Relaxed structures: I4/mmm WSi2(001) on Pnma SrV2O6(100)

9 cells of WSi2(001) on 2 of SrV2O6(100), with [120] along [010]; the film is strained by +3.2% and −4.1% in the plane and +0.5% along its normal. The learned potential PET-MAD placed the film on the substrate, for up to three pairs of terminations. DFT then relaxed up to 6 Å on each side of the interface, with the rest of the substrate held and the rest of the film rigid, and the same atoms of each slab alone.

The interface (96 O, 54 Si, 16 Sr, 32 V and 27 W atoms), relaxed in r2SCAN+rVV10:
225
Lattice="-7.2916 0 0 -3.6458 -12.5364 0 0 0 48" pbc="T T F"
O -8.207 -4.747 6.729
O -4.561 -4.747 6.729
V -8.204 -4.483 8.278
V -4.559 -4.483 8.278
O -4.56 -2.819 8.572
O -0.914 -2.819 8.572
O -6.383 -4.932 8.704
O -2.737 -4.932 8.704
O -8.204 -12.255 9.344
O -4.558 -12.255 9.344
Sr -6.382 -1.535 9.668
Sr -2.736 -1.535 9.668
O -8.204 -5.507 10.157
O -4.559 -5.507 10.157
O -8.199 -9.766 10.367
O -4.553 -9.766 10.367
V -6.379 -5.137 10.62
V -2.733 -5.137 10.62
V -8.203 -11.352 10.734
V -4.558 -11.352 10.734
O -6.376 -3.644 11.214
O -2.73 -3.644 11.214
O -10.026 -11.66 11.257
O -6.38 -11.66 11.257
O -4.558 -1.376 11.503
O -0.913 -1.376 11.503
O -6.38 -6.242 11.939
O -2.734 -6.242 11.939
Sr -8.204 -7.847 11.978
Sr -4.558 -7.847 11.978
O -8.204 -11.376 12.812
O -4.559 -11.376 12.812
O -6.381 -9.324 12.909
O -2.735 -9.324 12.909
V -4.558 -1.619 13.136
V -0.912 -1.619 13.136
V -10.028 -10.95 13.172
V -6.382 -10.95 13.172
O -8.202 -3.235 13.457
O -4.556 -3.235 13.457
O -6.38 -1.143 13.463
O -2.734 -1.143 13.463
O -8.203 -6.547 14.134
O -4.557 -6.547 14.134
Sr -6.38 -4.75 14.405
Sr -2.734 -4.75 14.405
O -10.026 -11.209 14.82
O -6.38 -11.209 14.82
O -4.557 -0.825 15.016
O -0.911 -0.825 15.016
O -8.203 -8.958 15.234
O -4.557 -8.958 15.234
V -6.38 -1.114 15.497
V -2.734 -1.114 15.497
V -8.203 -7.383 15.607
V -4.557 -7.383 15.607
O -6.38 -2.69 15.869
O -2.734 -2.69 15.869
O -6.38 -7.093 16.088
O -2.734 -7.093 16.088
O -8.203 -4.941 16.284
O -4.557 -4.941 16.284
Sr -8.203 -11.018 16.698
Sr -4.557 -11.018 16.698
O -6.38 -0.279 16.97
O -2.734 -0.279 16.97
O -10.026 -9.475 17.703
O -6.38 -9.475 17.703
O -8.203 -7.384 17.654
O -4.557 -7.384 17.654
V -8.203 -4.686 17.937
V -4.557 -4.686 17.937
V -6.38 -7.85 17.998
V -2.734 -7.85 17.998
O -4.557 -3.062 18.232
O -0.911 -3.062 18.232
O -6.38 -5.152 18.281
O -2.734 -5.152 18.281
O -8.203 -12.257 18.966
O -4.557 -12.257 18.966
Sr -6.38 -1.518 19.237
Sr -2.734 -1.518 19.237
O -6.38 -7.596 19.652
O -2.734 -7.596 19.652
O -8.203 -5.443 19.847
O -4.557 -5.443 19.847
O -8.203 -9.846 20.066
O -4.557 -9.846 20.066
V -6.38 -5.154 20.329
V -2.734 -5.154 20.329
V -8.203 -11.422 20.438
V -4.557 -11.422 20.438
O -6.38 -3.578 20.701
O -2.734 -3.578 20.701
O -10.026 -11.711 20.919
O -6.38 -11.711 20.919
O -4.557 -1.328 21.115
O -0.911 -1.328 21.115
Sr -8.203 -7.787 21.53
Sr -4.557 -7.787 21.53
O -6.38 -5.989 21.801
O -2.734 -5.989 21.801
O -8.201 -11.403 22.48
O -4.558 -11.407 22.48
O -6.375 -9.298 22.505
O -2.738 -9.309 22.487
V -10.026 -10.924 22.799
V -6.379 -10.919 22.801
V -4.56 -1.572 22.764
V -0.906 -1.574 22.765
O -8.177 -3.2 23.035
O -4.579 -3.199 23.032
O -2.733 -1.161 23.144
O -6.378 -1.127 23.143
Sr -6.369 -4.707 23.935
Sr -2.738 -4.653 23.893
O -8.222 -6.272 24.067
O -4.529 -6.281 24.107
O -10.026 -11.165 24.447
O -6.376 -11.177 24.443
O -4.557 -0.872 24.713
O -0.909 -0.874 24.716
O -8.241 -8.881 24.78
O -4.502 -8.88 24.837
V -6.378 -1.195 25.216
V -2.733 -1.189 25.22
V -8.194 -7.385 25.386
V -4.542 -7.391 25.451
O -6.376 -2.778 25.582
O -2.735 -2.771 25.591
O -6.376 -7.018 25.818
O -2.722 -6.955 25.894
Sr -8.219 -11.057 26.188
Sr -4.535 -11.068 26.193
O -6.377 -0.285 26.619
O -2.734 -0.275 26.617
O -6.372 -9.675 27.124
O -8.161 -7.489 27.312
O -10.007 -9.531 27.45
V -6.387 -8.069 27.505
O -4.607 -7.518 27.469
V -2.741 -7.883 27.564
O -2.567 -7.147 29.228
O -6.576 -8.159 29.283
Si -8.386 -11.132 30.849
Si -2.413 -7.001 30.827
Si -5.622 -12.512 30.893
Si -3.942 -9.761 30.907
Si -6.775 -8.349 30.873
Si -5.238 -5.602 30.908
Si -8.085 -4.221 30.874
Si -3.564 -2.839 30.907
Si -6.413 -1.407 30.949
W -9.003 -9.061 32.138
W -1.34 -2.096 32.132
W -4.195 -0.717 32.133
W -10.646 -11.845 32.174
W -6.179 -10.449 32.174
W -4.594 -7.679 32.184
W -7.473 -6.287 32.151
W -3.003 -4.911 32.17
W -5.825 -3.509 32.173
Si -8.423 -11.159 33.415
Si -3.972 -9.764 33.438
Si -5.21 -5.591 33.438
Si -8.05 -4.191 33.422
Si -3.593 -2.801 33.426
Si -6.413 -1.409 33.445
Si -1.942 -0.015 33.425
Si -6.819 -8.366 33.458
Si -2.362 -6.989 33.451
Si -10.657 -11.852 34.742
Si -6.205 -10.462 34.745
Si -9.041 -9.072 34.745
Si -7.434 -6.282 34.747
Si -2.977 -4.894 34.744
Si -5.815 -3.502 34.742
Si -1.356 -2.107 34.739
Si -4.179 -0.708 34.738
Si -4.59 -7.677 34.751
W -8.439 -11.159 36.045
W -3.983 -9.766 36.045
W -6.819 -8.373 36.045
W -2.363 -6.98 36.045
W -5.198 -5.587 36.045
W -8.034 -4.194 36.045
W -3.578 -2.802 36.045
W -6.414 -1.409 36.045
W -1.958 -0.016 36.045
Si -10.666 -11.857 37.346
Si -6.21 -10.464 37.346
Si -9.046 -9.071 37.346
Si -4.59 -7.678 37.346
Si -7.426 -6.285 37.346
Si -2.97 -4.892 37.346
Si -5.805 -3.5 37.346
Si -1.349 -2.107 37.346
Si -4.185 -0.714 37.346
Si -8.437 -11.162 38.654
Si -3.981 -9.769 38.654
Si -6.817 -8.376 38.654
Si -2.361 -6.983 38.654
Si -5.197 -5.59 38.654
Si -8.032 -4.197 38.654
Si -3.576 -2.804 38.654
Si -6.412 -1.411 38.654
Si -1.956 -0.019 38.654
W -10.665 -11.858 39.904
W -6.209 -10.465 39.904
W -9.045 -9.072 39.904
W -4.589 -7.679 39.904
W -7.425 -6.286 39.904
W -2.969 -4.893 39.904
W -5.804 -3.501 39.904
W -1.348 -2.107 39.904
W -4.184 -0.715 39.904
Si -8.43 -11.16 41.206
Si -3.974 -9.767 41.206
Si -6.81 -8.374 41.206
Si -2.354 -6.982 41.206
Si -5.189 -5.589 41.206
Si -8.025 -4.196 41.206
Si -3.569 -2.803 41.206
Si -6.405 -1.41 41.206
Si -1.949 -0.017 41.206

The strained slab of I4/mmm WSi2(001) alone (54 Si and 27 W atoms), relaxed in r2SCAN+rVV10:
81
Lattice="-7.2916 0 0 -3.6458 -12.5364 0 0 0 24" pbc="T T F"
Si -8.43 -11.156 6.867
Si -3.974 -9.763 6.867
Si -6.81 -8.37 6.867
Si -2.354 -6.977 6.867
Si -5.189 -5.585 6.867
Si -8.025 -4.192 6.867
Si -3.569 -2.799 6.867
Si -6.405 -1.406 6.867
Si -1.949 -0.013 6.867
W -10.658 -11.853 8.115
W -6.202 -10.46 8.115
W -9.038 -9.067 8.115
W -4.582 -7.674 8.115
W -7.417 -6.281 8.115
W -2.962 -4.888 8.115
W -5.797 -3.495 8.115
W -1.341 -2.102 8.115
W -4.177 -0.709 8.115
Si -8.43 -11.156 9.395
Si -3.974 -9.763 9.395
Si -6.81 -8.37 9.395
Si -2.354 -6.977 9.395
Si -5.189 -5.584 9.395
Si -8.025 -4.191 9.395
Si -3.569 -2.799 9.395
Si -6.405 -1.406 9.395
Si -1.949 -0.013 9.395
Si -10.658 -11.853 10.701
Si -6.202 -10.46 10.701
Si -9.037 -9.067 10.701
Si -4.581 -7.674 10.701
Si -7.417 -6.281 10.701
Si -2.961 -4.888 10.701
Si -5.797 -3.495 10.701
Si -1.341 -2.103 10.701
Si -4.176 -0.71 10.701
W -8.43 -11.157 11.999
W -3.974 -9.764 11.999
W -6.809 -8.371 11.999
W -2.353 -6.978 11.999
W -5.189 -5.585 11.999
W -8.025 -4.192 11.999
W -3.568 -2.799 11.999
W -6.404 -1.406 11.999
W -1.948 -0.013 11.999
Si -10.657 -11.854 13.3
Si -6.201 -10.462 13.3
Si -9.036 -9.069 13.3
Si -4.58 -7.676 13.3
Si -7.416 -6.283 13.3
Si -2.96 -4.89 13.3
Si -5.796 -3.497 13.3
Si -1.34 -2.104 13.3
Si -4.175 -0.711 13.3
Si -8.428 -11.159 14.608
Si -3.972 -9.767 14.608
Si -6.807 -8.374 14.608
Si -2.352 -6.981 14.608
Si -5.187 -5.588 14.608
Si -8.023 -4.195 14.608
Si -3.567 -2.802 14.608
Si -6.402 -1.409 14.608
Si -1.946 -0.016 14.608
W -10.656 -11.855 15.858
W -6.2 -10.463 15.858
W -9.035 -9.07 15.858
W -4.579 -7.677 15.858
W -7.415 -6.284 15.858
W -2.959 -4.891 15.858
W -5.795 -3.498 15.858
W -1.339 -2.105 15.858
W -4.174 -0.712 15.858
Si -8.421 -11.158 17.16
Si -3.965 -9.765 17.16
Si -6.8 -8.372 17.16
Si -2.344 -6.979 17.16
Si -5.18 -5.586 17.16
Si -8.016 -4.193 17.16
Si -3.56 -2.8 17.16
Si -6.395 -1.407 17.16
Si -1.939 -0.014 17.16
